Relaxed point defects in CsYTe2 (R-3m)

Each is one defect in a periodic cell, named by the atoms that it adds and removes. Nearby atoms may have rearranged, and its site needn't be the most stable one. Unless it was free, the lattice is the bulk crystal's, which may come from another functional.

Y in place of one Te atom (Cs12Te23Y13, charge +1, atomic moments summing to 1.7 μB), loosely relaxed in r2SCAN+rVV10:
48
Lattice="-9.0076 2.6003 -8.8555 -2.2519 -9.1009 -8.8555 -11.2595 1.3001 8.8555" pbc="T T T"
Cs -11.262 -6.501 -17.654
Te -13.366 -5.282 -14.731
Y -11.275 -3.365 -13.379
Y -11.207 -6.468 -12.519
Te -13.523 -2.534 -11.554
Te -6.702 -6.531 -11.534
Te -9.008 -2.542 -11.531
Cs -13.541 -5.168 -8.857
Cs -8.998 -5.193 -8.834
Cs -4.484 -5.237 -8.801
Cs -18.099 -5.143 -8.81
Cs -6.781 -1.27 -8.802
Cs -11.218 -1.248 -8.793
Te -13.755 -0.141 -6.256
Te -8.983 -7.819 -6.124
Te -15.826 -3.924 -6.102
Te -11.262 -3.872 -6.126
Te -6.737 -3.89 -6.117
Te -20.404 -3.978 -5.884
Te -9.004 0.168 -5.878
Y -11.702 1.041 -4.515
Y -6.303 1.023 -4.523
Y -15.676 -6.509 -4.421
Y -11.235 -6.486 -4.446
Y -6.76 -6.494 -4.413
Y -13.575 -2.674 -4.415
Y -18.046 -2.618 -4.363
Y -9.005 -2.607 -4.415
Y -4.476 -2.587 -4.421
Y -15.859 1.28 -4.416
Te -13.488 -5.221 -2.704
Te -9.017 -5.206 -2.737
Te -11.284 -1.392 -2.72
Te -15.787 -1.314 -2.694
Te -6.705 -1.342 -2.704
Te -2.238 -1.291 -2.72
Te -18.022 2.632 -2.708
Te -13.599 2.625 -2.727
Cs -13.373 0.073 -0.165
Cs -11.253 -4.004 0.045
Cs -6.898 -3.978 -0.029
Cs -8.999 -0.045 -0.001
Cs -4.437 0.005 0.062
Te -13.462 -2.34 2.553
Te -15.513 1.214 2.56
Te -11.202 1.328 2.711
Te -9.059 -2.644 2.753
Y -11.226 -1.225 4.435

Y in place of one Te atom (Cs12Te23Y13, charge +3, atomic moments summing to 1.1 μB), relaxed in r2SCAN+rVV10:
48
Lattice="-9.0076 2.6003 -8.8555 -2.2519 -9.1009 -8.8555 -11.2595 1.3001 8.8555" pbc="T T T"
Y -10.902 -3.126 -13.474
Y -12.122 -6.011 -12.785
Te -13.297 -2.847 -11.69
Te -8.867 -2.422 -11.48
Te -6.686 -6.486 -11.444
Cs -15.846 -1.52 -8.961
Cs -9.056 -5.204 -8.87
Cs -18.001 -5.222 -8.822
Cs -11.188 -1.265 -8.81
Cs -8.946 2.498 -8.838
Cs -13.513 -5.114 -8.672
Cs -6.752 -1.184 -8.741
Te -4.456 -7.7 -6.308
Te -13.827 -0.294 -6.308
Te -8.984 -7.836 -6.165
Te -15.876 -3.978 -6.078
Te -11.235 -3.86 -6.089
Te -6.741 -3.835 -6.12
Te -20.481 -4.016 -5.765
Te -9.057 0.226 -5.757
Y -6.738 -6.483 -4.58
Y -11.754 0.552 -4.539
Y -15.814 1.274 -4.496
Y -11.21 -6.494 -4.446
Y -13.631 -2.825 -4.376
Y -4.475 -2.57 -4.417
Y -15.727 -6.538 -4.339
Y -8.992 -2.672 -4.342
Y -17.985 -2.592 -4.317
Y -6.521 1.156 -4.21
Te -13.154 2.618 -2.873
Te -8.941 -5.291 -2.765
Te -13.481 -5.306 -2.661
Te -2.218 -1.349 -2.703
Te -15.743 -1.24 -2.718
Te -17.882 2.635 -2.704
Te -11.341 -1.583 -2.58
Te -6.716 -1.432 -2.635
Cs -13.519 0.262 -0.091
Cs -15.686 -3.746 -0.02
Cs -4.487 -0.087 0.018
Cs -9.041 -0.009 -0.026
Cs -11.231 -4.169 0.078
Te -13.423 -2.159 2.53
Te -9.028 -2.645 2.727
Te -11.225 1.384 2.721
Te -15.731 1.317 2.786
Y -11.116 -1.104 4.443

Y in place of one Te atom (Cs12Te23Y13, charge +5), relaxed in r2SCAN+rVV10:
48
Lattice="-9.0076 2.6003 -8.8555 -2.2519 -9.1009 -8.8555 -11.2595 1.3001 8.8555" pbc="T T T"
Te -13.38 -5.272 -14.756
Y -11.194 -3.163 -13.446
Y -11.331 -6.497 -13.173
Te -13.446 -2.667 -11.58
Te -6.757 -6.527 -11.516
Te -9.035 -2.578 -11.532
Cs -18.028 -5.201 -8.839
Cs -4.488 -5.201 -8.83
Cs -11.241 -1.257 -8.82
Cs -6.761 -1.282 -8.824
Cs -8.973 -5.172 -8.74
Cs -13.586 -5.138 -8.715
Te -13.889 -0.222 -6.288
Te -8.971 -7.824 -6.11
Te -15.86 -3.939 -6.066
Te -11.256 -3.857 -6.102
Te -6.722 -3.879 -6.06
Te -20.419 -3.99 -5.8
Te -8.999 0.167 -5.846
Y -11.922 0.903 -4.648
Y -6.111 0.98 -4.546
Y -15.612 -6.503 -4.358
Y -11.252 -6.498 -4.444
Y -6.851 -6.456 -4.385
Y -13.597 -2.741 -4.387
Y -9.017 -2.713 -4.366
Y -15.917 1.296 -4.394
Y -4.495 -2.597 -4.339
Y -17.932 -2.55 -4.277
Te -11.249 -1.281 -2.765
Te -13.456 2.608 -2.777
Te -13.462 -5.218 -2.652
Te -9.052 -5.237 -2.699
Te -15.733 -1.28 -2.655
Te -6.768 -1.251 -2.703
Te -2.245 -1.299 -2.699
Te -17.992 2.65 -2.655
Cs -13.36 0.11 -0.153
Cs -6.92 -4.015 -0.073
Cs -11.257 -3.928 0.018
Cs -4.458 -0.013 0.034
Cs -9.003 -0.099 0.131
Te -13.475 -2.22 2.582
Te -15.446 1.153 2.599
Te -11.214 1.333 2.722
Te -9.08 -2.665 2.786
Y -11.176 -1.158 4.492
Cs -11.244 1.292 8.8

Y in place of one Te atom (Cs12Te23Y13, charge -1), relaxed in r2SCAN+rVV10:
48
Lattice="-9.0076 2.6003 -8.8555 -2.2519 -9.1009 -8.8555 -11.2595 1.3001 8.8555" pbc="T T T"
Te -13.328 -5.31 -14.767
Y -11.05 -3.562 -13.528
Y -12.58 -5.752 -11.691
Te -13.387 -2.695 -11.629
Te -8.954 -2.53 -11.57
Te -6.807 -6.491 -11.536
Cs -9.011 -5.154 -8.858
Cs -11.219 -1.373 -8.866
Cs -17.966 -5.253 -8.845
Cs -4.483 -5.266 -8.82
Cs -8.969 2.558 -8.809
Cs -13.698 -4.984 -8.52
Te -13.648 -0.158 -6.275
Te -8.929 -0.11 -6.181
Te -8.985 -7.805 -6.148
Te -20.182 -3.906 -6.125
Te -11.229 -3.918 -6.089
Te -6.712 -3.934 -6.122
Te -15.82 -3.896 -6.027
Y -11.379 0.94 -4.681
Y -15.792 -6.516 -4.36
Y -11.223 -6.524 -4.406
Y -6.753 -6.516 -4.439
Y -17.992 -2.553 -4.384
Y -13.505 -2.649 -4.379
Y -8.941 -2.635 -4.421
Y -4.479 -2.616 -4.415
Y -15.689 1.296 -4.445
Y -6.808 1.306 -4.388
Te -13.356 2.558 -2.803
Te -8.965 -5.253 -2.72
Te -13.486 -5.236 -2.683
Te -11.21 -1.367 -2.709
Te -15.717 -1.291 -2.684
Te -6.722 -1.297 -2.675
Te -2.224 -1.311 -2.698
Te -17.953 2.584 -2.701
Cs -6.83 -3.965 -0.057
Cs -13.423 0.15 -0.068
Cs -11.213 -3.92 0.015
Cs -17.918 -0.036 0.018
Cs -8.997 0.049 -0.026
Cs -4.421 0.012 0.052
Te -13.477 -2.376 2.575
Te -8.979 -2.584 2.729
Te -15.787 1.326 2.77
Te -11.249 1.339 2.761
Y -11.198 -1.241 4.427

Y in place of one Te atom (Cs12Te23Y13, charge +2, atomic moments summing to 0.4 μB), loosely relaxed in r2SCAN+rVV10:
48
Lattice="-9.0076 2.6003 -8.8555 -2.2519 -9.1009 -8.8555 -11.2595 1.3001 8.8555" pbc="T T T"
Y -11.032 -3.285 -13.546
Y -12.069 -6.087 -12.518
Te -13.345 -2.764 -11.644
Te -8.942 -2.463 -11.562
Te -6.679 -6.483 -11.462
Cs -9.047 -5.171 -8.889
Cs -15.847 -1.484 -8.946
Cs -18.034 -5.222 -8.822
Cs -11.184 -1.276 -8.821
Cs -6.771 -1.231 -8.77
Cs -8.956 2.517 -8.819
Cs -13.56 -5.089 -8.659
Te -13.795 -0.251 -6.31
Te -8.959 -7.815 -6.165
Te -4.374 -7.731 -6.168
Te -15.868 -3.971 -6.09
Te -11.232 -3.86 -6.092
Te -6.748 -3.856 -6.121
Te -20.409 -4.031 -5.844
Te -9.008 0.191 -5.788
Y -11.699 0.682 -4.558
Y -11.213 -6.5 -4.458
Y -6.707 -6.483 -4.526
Y -15.793 1.291 -4.481
Y -15.722 -6.537 -4.358
Y -13.617 -2.782 -4.385
Y -18.017 -2.592 -4.351
Y -8.98 -2.649 -4.351
Y -4.474 -2.597 -4.405
Y -6.488 1.154 -4.256
Te -8.964 -5.277 -2.757
Te -13.271 2.626 -2.838
Te -13.472 -5.292 -2.67
Te -15.765 -1.263 -2.723
Te -2.217 -1.339 -2.711
Te -17.92 2.628 -2.726
Te -11.343 -1.528 -2.625
Te -6.691 -1.402 -2.628
Cs -13.52 0.206 -0.108
Cs -15.698 -3.812 0.002
Cs -9.019 -0.021 -0.019
Cs -11.224 -4.09 0.082
Cs -4.401 -0.026 0.053
Te -13.454 -2.202 2.531
Te -9.011 -2.635 2.725
Te -11.228 1.372 2.703
Te -15.715 1.293 2.757
Y -11.159 -1.161 4.408

Y in place of one Te atom (Cs12Te23Y13, charge +4, atomic moments summing to 0.7 μB), relaxed in r2SCAN+rVV10:
48
Lattice="-9.0076 2.6003 -8.8555 -2.2519 -9.1009 -8.8555 -11.2595 1.3001 8.8555" pbc="T T T"
Te -9.312 -5.349 -14.478
Y -10.857 -3.05 -13.413
Y -12.305 -5.918 -13.063
Te -13.299 -2.889 -11.718
Te -6.712 -6.528 -11.443
Te -8.836 -2.391 -11.421
Cs -15.856 -1.509 -8.959
Cs -17.944 -5.249 -8.874
Cs -8.984 -5.165 -8.795
Cs -11.19 -1.247 -8.788
Cs -8.946 2.475 -8.826
Cs -13.545 -5.059 -8.632
Te -4.578 -7.557 -6.493
Te -13.837 -0.322 -6.298
Te -9 -7.841 -6.181
Te -15.915 -3.986 -6.052
Te -11.231 -3.841 -6.087
Te -6.741 -3.787 -6.116
Te -9.075 0.313 -5.623
Y -6.783 -6.443 -4.618
Y -11.798 0.436 -4.459
Y -15.843 1.272 -4.53
Y -11.212 -6.491 -4.448
Y -13.648 -2.86 -4.374
Y -4.446 -2.597 -4.422
Y -15.688 -6.547 -4.325
Y -9.003 -2.69 -4.316
Y -17.983 -2.59 -4.267
Y -6.361 1.069 -4.338
Te -13.063 2.646 -2.922
Te -8.944 -5.299 -2.756
Te -6.712 -1.402 -2.665
Te -2.214 -1.366 -2.702
Te -15.725 -1.205 -2.739
Te -17.867 2.651 -2.696
Te -13.479 -5.324 -2.644
Te -11.346 -1.674 -2.513
Cs -15.671 -3.632 -0.062
Cs -13.472 0.271 -0.116
Cs -4.518 -0.153 0.01
Cs -9.057 -0.103 0.036
Cs -11.253 -4.284 0.136
Cs -17.991 0.155 0.125
Te -13.397 -2.141 2.525
Te -9.059 -2.688 2.744
Te -15.629 1.268 2.725
Te -11.215 1.399 2.707
Y -11.099 -1.075 4.453

Y in place of one Cs atom (Cs11Te24Y13, charge +2), relaxed in r2SCAN+rVV10:
48
Lattice="-9.0076 2.6003 -8.8555 -2.2519 -9.1009 -8.8555 -11.2595 1.3001 8.8555" pbc="T T T"
Y -11.25 -3.918 -13.449
Te -11.258 -6.5 -11.742
Te -13.507 -2.685 -11.677
Te -6.851 -6.464 -11.644
Te -9.025 -2.702 -11.644
Cs -13.475 -5.274 -8.853
Cs -9.082 -5.245 -8.851
Cs -11.352 -1.523 -8.851
Cs -17.781 -5.217 -8.837
Cs -4.588 -5.058 -8.845
Cs -6.671 -1.441 -8.845
Te -4.342 -7.896 -6.522
Te -20.417 -3.99 -6.52
Te -9.004 0.18 -6.518
Te -6.779 -3.914 -6.128
Te -13.556 -0.029 -6.135
Te -9.109 -7.818 -6.031
Te -11.325 -3.982 -6.03
Te -15.685 -3.95 -6.024
Y -11.212 1.326 -4.613
Y -6.764 1.315 -4.59
Y -6.787 -6.513 -4.481
Y -17.987 -2.584 -4.47
Y -9.035 -2.616 -4.483
Y -4.574 -2.642 -4.406
Y -13.489 -2.547 -4.385
Y -15.707 1.291 -4.387
Y -15.77 -6.511 -4.276
Y -11.286 -6.518 -4.257
Te -6.826 -1.255 -2.82
Te -11.205 -1.219 -2.816
Te -13.414 2.609 -2.82
Te -8.956 -5.17 -2.739
Te -15.758 -1.299 -2.732
Te -13.51 -5.402 -2.316
Te -2.084 -1.206 -2.301
Te -18.186 2.7 -2.316
Cs -6.759 -3.903 -0.001
Cs -11.159 -3.688 0.017
Cs -13.443 0.04 0.005
Cs -4.742 0.029 0.003
Cs -9.049 0.067 0.007
Te -13.5 -2.493 2.795
Te -9.011 -2.513 2.827
Te -15.662 1.255 2.799
Te -11.263 1.3 2.901
Y -11.27 -1.301 4.578
Y -11.265 1.299 8.669

Y in place of one Cs atom (Cs11Te24Y13, charge +1, atomic moments summing to 0.6 μB), relaxed in r2SCAN+rVV10:
48
Lattice="-9.0076 2.6003 -8.8555 -2.2519 -9.1009 -8.8555 -11.2595 1.3001 8.8555" pbc="T T T"
Y -11.249 -3.912 -13.393
Te -11.265 -6.506 -11.687
Te -6.827 -6.481 -11.625
Te -13.498 -2.656 -11.635
Te -9.026 -2.666 -11.608
Cs -13.493 -5.256 -8.855
Cs -17.912 -5.194 -8.858
Cs -9.057 -5.234 -8.841
Cs -4.573 -5.099 -8.843
Cs -11.344 -1.436 -8.834
Cs -6.687 -1.405 -8.844
Te -4.383 -7.85 -6.396
Te -20.357 -3.942 -6.369
Te -9.003 0.167 -6.449
Te -6.738 -3.895 -6.116
Te -13.575 -0.022 -6.098
Te -9.078 -7.822 -6.046
Te -11.317 -3.961 -6.033
Te -15.71 -3.946 -6.048
Y -11.232 1.329 -4.564
Y -6.738 -6.513 -4.49
Y -18.049 -2.611 -4.486
Y -9.005 -2.593 -4.49
Y -6.766 1.318 -4.542
Y -13.519 -2.559 -4.38
Y -4.492 -2.607 -4.374
Y -15.777 1.296 -4.358
Y -15.768 -6.52 -4.32
Y -11.262 -6.52 -4.294
Te -8.947 -5.167 -2.761
Te -6.801 -1.26 -2.793
Te -11.216 -1.244 -2.807
Te -13.447 2.61 -2.799
Te -15.787 -1.314 -2.728
Te -2.138 -1.257 -2.455
Te -13.522 -5.381 -2.385
Te -18.147 2.644 -2.441
Cs -6.759 -3.904 -0.002
Cs -11.173 -3.777 0
Cs -13.462 0.03 -0.005
Cs -9.031 0.045 0.004
Cs -4.611 0.003 0.009
Te -9.019 -2.55 2.786
Te -13.494 -2.535 2.761
Te -15.689 1.274 2.782
Te -11.248 1.307 2.854
Y -11.269 -1.295 4.54
Y -11.265 1.292 8.567

Te in place of one Y atom (Cs23Te47Y22, charge +1), relaxed in r2SCAN+rVV10:
92
Lattice="-15.7632 3.9004 0 4.5038 -13.0013 -8.8555 2.2519 -14.3014 8.8555" pbc="T T T"
Te -0.003 -15.609 -6.118
Te 4.502 -15.614 -6.121
Te -6.752 -11.704 -6.125
Te -2.256 -11.708 -6.121
Te 2.249 -11.703 -6.126
Te -9.01 -7.798 -6.134
Te -4.5 -7.8 -6.127
Y 0.008 -18.202 -4.428
Y 4.504 -18.204 -4.426
Y -6.754 -14.296 -4.427
Y -2.246 -14.299 -4.421
Y 2.253 -14.3 -4.425
Y -9.007 -10.398 -4.428
Y -4.503 -10.4 -4.425
Y -0.002 -10.401 -4.43
Y -11.262 -6.503 -4.426
Y -6.757 -6.502 -4.432
Y -2.257 -6.503 -4.432
Y 2.25 -6.509 -4.429
Te -0.003 -20.803 -2.716
Te 4.501 -20.82 -2.72
Te -6.758 -16.906 -2.738
Te -2.243 -16.918 -2.705
Te 2.255 -16.91 -2.731
Te -9.007 -13.01 -2.732
Te -4.505 -13.005 -2.727
Te -0.002 -12.999 -2.728
Te -11.26 -9.1 -2.721
Te -6.754 -9.096 -2.728
Te -2.249 -9.093 -2.732
Te 2.247 -9.098 -2.727
Te -9.007 -5.191 -2.735
Te -4.502 -5.193 -2.739
Te 0.004 -5.199 -2.717
Te -11.266 -1.297 -2.717
Cs -4.497 -23.41 0.02
Cs 0.005 -23.409 0.004
Cs 4.522 -23.42 0.011
Cs -6.762 -19.493 0.021
Cs -2.279 -19.525 0.017
Cs 2.256 -19.506 -0.003
Cs -9.007 -15.603 0.001
Cs -4.505 -15.599 0.005
Cs 0.029 -15.578 -0.014
Cs -11.253 -11.711 -0.014
Cs -6.775 -11.684 -0.011
Cs -2.255 -11.694 -0.004
Cs 2.245 -11.694 -0.017
Cs -8.995 -7.794 -0.007
Cs -4.497 -7.792 -0.001
Cs -0.007 -7.806 -0.004
Cs -11.26 -3.926 -0.008
Cs -6.745 -3.896 -0.003
Cs -2.263 -3.906 0.002
Cs -13.509 0.024 0.008
Cs -9.002 0.003 0.004
Cs -4.511 -0.007 0
Cs -0.013 -0.008 0.009
Te 2.252 -22.098 2.729
Te -9.007 -18.196 2.733
Te -4.509 -18.193 2.73
Te -0.007 -18.187 2.706
Te -11.254 -14.298 2.743
Te -6.752 -14.286 2.72
Te -2.246 -14.302 2.717
Te -4.504 -10.409 2.723
Te -0.005 -10.407 2.739
Te -6.752 -6.499 2.73
Te -2.249 -6.51 2.737
Te -13.506 -2.608 2.716
Te -9.008 -2.605 2.719
Te 2.3 -14.279 2.785
Te -9.047 -10.37 2.776
Te -11.252 -6.558 2.774
Y -6.756 -16.902 4.426
Y -2.259 -16.903 4.427
Y 2.226 -16.948 4.433
Y -8.983 -13.038 4.434
Y -4.502 -13.005 4.43
Y -0.047 -13.008 4.431
Te -11.256 -9.103 4.428
Y -6.705 -9.095 4.426
Y -2.252 -9.099 4.426
Y -13.531 -5.165 4.424
Y -8.981 -5.157 4.424
Te -4.505 -15.595 6.117
Te -0.003 -15.604 6.125
Te -6.747 -11.695 6.12
Te -2.249 -11.696 6.132
Te -11.265 -11.648 6.081
Te -13.468 -7.833 6.079
Te -9.05 -7.824 6.073

One Cs vacancy (Cs22Te46Y23, charge -1), relaxed in r2SCAN+rVV10:
91
Lattice="-15.7632 3.9004 0 4.5038 -13.0013 -8.8555 2.2519 -14.3014 8.8555" pbc="T T T"
Te -0.001 -15.604 -6.119
Te 4.504 -15.575 -6.075
Te -6.753 -11.709 -6.116
Te -2.237 -11.715 -6.134
Te 2.28 -11.718 -6.077
Te -9.033 -7.816 -6.083
Te -4.52 -7.815 -6.135
Y 0.002 -18.197 -4.426
Y 4.505 -18.183 -4.425
Y -6.761 -14.308 -4.422
Y -2.246 -14.303 -4.425
Y 2.258 -14.3 -4.414
Y -9.015 -10.398 -4.416
Y -4.501 -10.408 -4.434
Y 0.023 -10.418 -4.431
Y -11.257 -6.508 -4.414
Y -6.774 -6.51 -4.423
Y -2.25 -6.508 -4.442
Y 2.252 -6.5 -4.427
Te -0.003 -20.803 -2.735
Te 4.506 -20.815 -2.728
Te -6.756 -16.922 -2.724
Te -2.259 -16.907 -2.727
Te 2.242 -16.914 -2.71
Te -8.998 -13.017 -2.71
Te -4.5 -13.009 -2.729
Te -0.012 -13.007 -2.71
Te -11.261 -9.102 -2.699
Te -6.735 -9.105 -2.713
Te -2.249 -9.105 -2.739
Te 2.245 -9.086 -2.718
Te -9.002 -5.182 -2.706
Te -4.489 -5.193 -2.733
Te -0.005 -5.202 -2.744
Te -11.273 -1.278 -2.722
Cs 4.585 -23.545 -0.002
Cs -4.659 -23.402 0
Cs -0.001 -23.422 -0.005
Cs -6.832 -19.642 0.002
Cs -2.278 -19.521 -0.011
Cs 2.264 -19.543 -0.005
Cs -9.001 -15.641 0.008
Cs -4.52 -15.63 0
Cs -0.016 -15.613 -0.004
Cs -11.249 -11.727 0
Cs -6.744 -11.71 0.005
Cs -2.264 -11.693 -0.005
Cs 2.241 -11.675 0.001
Cs -8.992 -7.788 0.004
Cs -4.487 -7.772 0
Cs -0.007 -7.761 -0.007
Cs -11.271 -3.859 0.004
Cs -6.73 -3.882 0.01
Cs -2.176 -3.76 -0.001
Cs -9.006 0.019 0.006
Cs -4.349 -0.001 0
Cs -13.593 0.142 0.002
Te 2.267 -22.124 2.722
Te -9.003 -18.2 2.745
Te -4.519 -18.21 2.733
Te -0.006 -18.22 2.707
Te -11.253 -14.316 2.717
Te -6.758 -14.298 2.74
Te -2.273 -14.296 2.713
Te 2.252 -14.3 2.699
Te -8.996 -10.396 2.71
Te -4.508 -10.393 2.729
Te -0.009 -10.385 2.711
Te -11.249 -6.488 2.71
Te -6.749 -6.495 2.728
Te -2.251 -6.48 2.725
Te -13.514 -2.587 2.727
Te -9.004 -2.599 2.735
Y -6.757 -16.895 4.442
Y -2.234 -16.892 4.423
Y 2.25 -16.893 4.415
Y -9.031 -12.984 4.431
Y -4.507 -12.995 4.435
Y 0.006 -13.005 4.417
Y -11.266 -9.102 4.414
Y -6.762 -9.099 4.426
Y -2.247 -9.094 4.422
Y -13.512 -5.219 4.425
Y -9.01 -5.205 4.426
Te -4.488 -15.588 6.135
Te 0.024 -15.587 6.083
Te -11.288 -11.684 6.078
Te -6.771 -11.688 6.133
Te -2.255 -11.693 6.117
Te -13.511 -7.827 6.075
Te -9.006 -7.799 6.119
